Relaxed crystal structures

BiV3O9 (C2/c), relaxed in r2SCAN+rVV10:
{"group": "C2/c", "cell": {"a": 14.824, "b": 7.447, "c": 10.512, "beta": 125.49}, "sites": [["Bi", "4c", 0.25, 0.25, 0], ["V", "4e", 0, 0.4532, 0.25], ["V", "8f", 0.1089, 0.1009, 0.1753], ["O", "4a", 0, 0, 0], ["O", "8f", 0.0664, 0.3162, 0.1909], ["O", "8f", 0.0924, 0.4197, 0.8998], ["O", "8f", 0.1394, 0.0239, 0.826], ["O", "8f", 0.2199, 0.1213, 0.1744]]}

TlV3O9 (Cc), relaxed in r2SCAN+rVV10:
{"group": "Cc", "cell": {"a": 14.379, "b": 7.282, "c": 10.26, "beta": 125.76}, "sites": [["Tl", "4a", 0.25, 0.2518, 0], ["V", "4a", -0.0013, 0.4641, 0.2475], ["V", "4a", 0.1137, 0.1003, 0.1784], ["V", "4a", 0.8855, 0.8952, 0.8197], ["O", "4a", 0.0018, 0.9931, 0], ["O", "4a", 0.0673, 0.32, 0.191], ["O", "4a", 0.9241, 0.6723, 0.7989], ["O", "4a", 0.0941, 0.4119, 0.9073], ["O", "4a", 0.9083, 0.5981, 0.0924], ["O", "4a", 0.1454, 0.0238, 0.8344], ["O", "4a", 0.8569, 0.9779, 0.1667], ["O", "4a", 0.229, 0.1233, 0.1798], ["O", "4a", 0.7704, 0.8815, 0.8196]]}

W(TeO3)3 (P63), relaxed in r2SCAN+rVV10:
{"group": "P6_3", "cell": {"a": 9.298, "c": 4.792}, "sites": [["W", "2b", "1/3", "2/3", 0.59], ["Te", "6c", 0.2987, 0.2888, 0.4579], ["O", "6c", 0.2104, 0.1806, 0.1209], ["O", "6c", 0.5307, 0.3879, 0.2968], ["O", "6c", 0.2944, 0.4834, 0.3394]]}

W(TeO3)3 (P1), relaxed in r2SCAN+rVV10:
{"group": "P1", "cell": {"a": 9.281, "b": 9.326, "c": 4.829, "alpha": 91.9, "beta": 90.95, "gamma": 119.28}, "sites": [["W", "1a", 0.3333, 0.6667, 0.59], ["W", "1a", 0.6596, 0.3416, 0.0778], ["Te", "1a", 0.2876, 0.2891, 0.4525], ["Te", "1a", 0.6962, 0.0147, 0.4564], ["Te", "1a", 0.985, 0.694, 0.4877], ["Te", "1a", 0.7241, 0.7414, 1.0154], ["Te", "1a", 0.2869, 0.9906, 0.9722], ["Te", "1a", 0.0124, 0.3239, 0.9226], ["O", "1a", 0.2021, 0.1698, 0.1167], ["O", "1a", 0.7977, -0.012, 0.1361], ["O", "1a", 0.9497, 0.7824, 0.1544], ["O", "1a", 0.7879, 0.814, 0.6674], ["O", "1a", 0.1594, 0.951, 0.6448], ["O", "1a", 0.0265, 0.2214, 0.5905], ["O", "1a", 0.5214, 0.3772, 0.3051], ["O", "1a", 0.6087, 0.1316, 0.272], ["O", "1a", 0.8493, 0.4583, 0.3009], ["O", "1a", 0.4367, 0.5916, 0.7999], ["O", "1a", 0.3838, 0.8546, 0.8062], ["O", "1a", 0.12, 0.5391, 0.7779], ["O", "1a", 0.2794, 0.4768, 0.3249], ["O", "1a", 0.5039, 0.8026, 0.3532], ["O", "1a", 0.1742, 0.702, 0.3385], ["O", "1a", 0.699, 0.51, 0.861], ["O", "1a", 0.4702, 0.1798, 0.8368], ["O", "1a", 0.7975, 0.2842, 0.8259]]}

MoTe3O9 (P21), relaxed in r2SCAN+rVV10:
{"group": "P2_1", "cell": {"a": 9.27, "b": 4.832, "c": 9.472, "beta": 117.89}, "sites": [["Mo", "2a", 0.1602, 0.002, 0.3377], ["Te", "2a", 0.1577, 0.8821, 0.9822], ["Te", "2a", 0.2477, 0.4598, 0.7416], ["Te", "2a", 0.4934, 0.4038, 0.303], ["O", "2a", 0.0135, 0.2844, 0.7212], ["O", "2a", 0.0476, 0.1951, 0.1117], ["O", "2a", 0.097, 0.2626, 0.4183], ["O", "2a", 0.2197, 0.7535, 0.1865], ["O", "2a", 0.2733, 0.5577, 0.9526], ["O", "2a", 0.304, 0.7895, 0.5159], ["O", "2a", 0.3209, 0.1024, 0.7861], ["O", "2a", 0.3694, 0.2015, 0.3776], ["O", "2a", 0.4823, 0.5921, 0.809]]}

W(TeO3)3 (P-3), relaxed in r2SCAN+rVV10:
{"group": "P-3", "cell": {"a": 9.333, "c": 4.966}, "sites": [["W", "2d", "1/3", "2/3", 0.4961], ["Te", "6g", 0.7413, 0.033, 0.7598], ["O", "6g", 0.6353, 0.1559, 0.7757], ["O", "6g", 0.5165, 0.8185, 0.6761], ["O", "6g", 0.9664, 0.2424, 0.8786]]}

W(TeO3)3 (R-3), relaxed in r2SCAN+rVV10:
{"group": "R-3", "cell": {"a": 9.411, "c": 14.159}, "sites": [["W", "6c", 0, 0, 0.1892], ["Te", "18f", 0.7453, 0.0327, 0.4166], ["O", "18f", 0.6448, 0.1587, 0.432], ["O", "18f", 0.5064, 0.825, 0.4104], ["O", "18f", 0.972, 0.2296, 0.4541]]}

W(TeO3)3 (P31c), relaxed in r2SCAN+rVV10:
{"group": "P31c", "cell": {"a": 9.365, "c": 9.423}, "sites": [["W", "2a", 0, 0, 0.506], ["W", "2b", "1/3", "2/3", 0.7333], ["Te", "6c", 0.081, 0.6975, 0.1322], ["Te", "6c", 0.5956, 0.6488, 0.3835], ["O", "6c", 0.983, 0.8285, 0.1422], ["O", "6c", 0.6724, 0.4985, 0.3728], ["O", "6c", 0.8381, 0.4964, 0.1331], ["O", "6c", 0.8378, 0.8245, 0.4068], ["O", "6c", 0.3047, 0.9086, 0.1858], ["O", "6c", 0.3518, 0.4383, 0.3268]]}

MoTe3O9 (P31c), relaxed in r2SCAN+rVV10:
{"group": "P31c", "cell": {"a": 9.413, "c": 9.367}, "sites": [["Mo", "2a", 0, 0, 0.5], ["Mo", "2b", "1/3", "2/3", 0.7239], ["Te", "6c", 0.0837, 0.7048, 0.1293], ["Te", "6c", 0.5905, 0.6407, 0.3815], ["O", "6c", 0.9816, 0.8282, 0.1459], ["O", "6c", 0.673, 0.4983, 0.3715], ["O", "6c", 0.8376, 0.4944, 0.1296], ["O", "6c", 0.8389, 0.8246, 0.4091], ["O", "6c", 0.3043, 0.9088, 0.1838], ["O", "6c", 0.3546, 0.4408, 0.3241]]}

MoTe3O9 (P31c), relaxed in PBEsol:
{"group": "P31c", "cell": {"a": 9.417, "c": 9.34}, "sites": [["Mo", "2a", 0, 0, 0.502], ["Mo", "2b", "1/3", "2/3", 0.73], ["Te", "6c", 0.085, 0.7036, 0.1301], ["Te", "6c", 0.59, 0.6429, 0.3846], ["O", "6c", 0.9834, 0.8295, 0.1458], ["O", "6c", 0.6712, 0.4966, 0.377], ["O", "6c", 0.8382, 0.4938, 0.1339], ["O", "6c", 0.8382, 0.8254, 0.4089], ["O", "6c", 0.3086, 0.9087, 0.1827], ["O", "6c", 0.3505, 0.4418, 0.3288]]}

InV3O9 (C2/m), relaxed in r2SCAN+rVV10:
{"group": "C2/m", "cell": {"a": 9.337, "b": 10.547, "c": 6.75, "beta": 113.51}, "sites": [["In", "4g", 0, 0.3381, 0], ["V", "4i", 0.1747, 0, 0.6284], ["V", "8j", 0.188, 0.3328, 0.6464], ["O", "4i", 0.0284, 0, 0.6994], ["O", "8j", 0.0243, 0.3352, 0.7007], ["O", "4i", 0.3422, 0, 0.8736], ["O", "8j", 0.3308, 0.3128, 0.8842], ["O", "4i", 0.2988, 0, 0.4135], ["O", "8j", 0.3114, 0.3346, 0.4479]]}

TlV3O9 (C2/m), relaxed in r2SCAN+rVV10:
{"group": "C2/m", "cell": {"a": 9.363, "b": 10.617, "c": 6.809, "beta": 112.44}, "sites": [["Tl", "4g", 0, 0.3338, 0], ["V", "4i", 0.1741, 0, 0.6302], ["V", "8j", 0.1873, 0.334, 0.6416], ["O", "4i", 0.0245, 0, 0.6947], ["O", "8j", 0.0214, 0.3334, 0.6934], ["O", "4i", 0.3337, 0, 0.8727], ["O", "8j", 0.3245, 0.3224, 0.8783], ["O", "4i", 0.3037, 0, 0.4234], ["O", "8j", 0.3081, 0.3344, 0.4426]]}

BiV3O9 (C2/m), relaxed in r2SCAN+rVV10:
{"group": "C2/m", "cell": {"a": 9.345, "b": 10.656, "c": 7.058, "beta": 111.67}, "sites": [["Bi", "4g", 0, 0.3239, 0], ["V", "4i", 0.1774, 0, 0.6323], ["V", "8j", 0.1828, 0.3347, 0.6324], ["O", "4i", 0.0252, 0, 0.6899], ["O", "8j", 0.0179, 0.3303, 0.6833], ["O", "4i", 0.3322, 0, 0.8644], ["O", "8j", 0.3156, 0.3277, 0.8654], ["O", "4i", 0.3095, 0, 0.4319], ["O", "8j", 0.3052, 0.3348, 0.4418]]}

MoTe3O9 (R-3), relaxed in r2SCAN+rVV10:
{"group": "R-3", "cell": {"a": 9.459, "c": 14.069}, "sites": [["Mo", "6c", 0, 0, 0.1947], ["Te", "18f", 0.7476, 0.0391, 0.4164], ["O", "18f", 0.6425, 0.1576, 0.4328], ["O", "18f", 0.5062, 0.8229, 0.4086], ["O", "18f", 0.9708, 0.2298, 0.4544]]}

MoTe3O9 (P31c), relaxed in r2SCAN+rVV10:
{"group": "P31c", "cell": {"a": 9.466, "c": 9.479}, "sites": [["Mo", "2a", 0, 0, 0.29], ["Mo", "2b", "1/3", "2/3", 0.6926], ["Te", "6c", 0.0806, 0.7158, 0.1032], ["Te", "6c", 0.5838, 0.6356, 0.3492], ["O", "6c", 0.9754, 0.8282, 0.1458], ["O", "6c", 0.6729, 0.5, 0.3403], ["O", "6c", 0.8353, 0.4957, 0.1015], ["O", "6c", 0.8264, 0.8363, 0.3764], ["O", "6c", 0.3038, 0.9074, 0.1534], ["O", "6c", 0.3558, 0.4477, 0.2898]]}
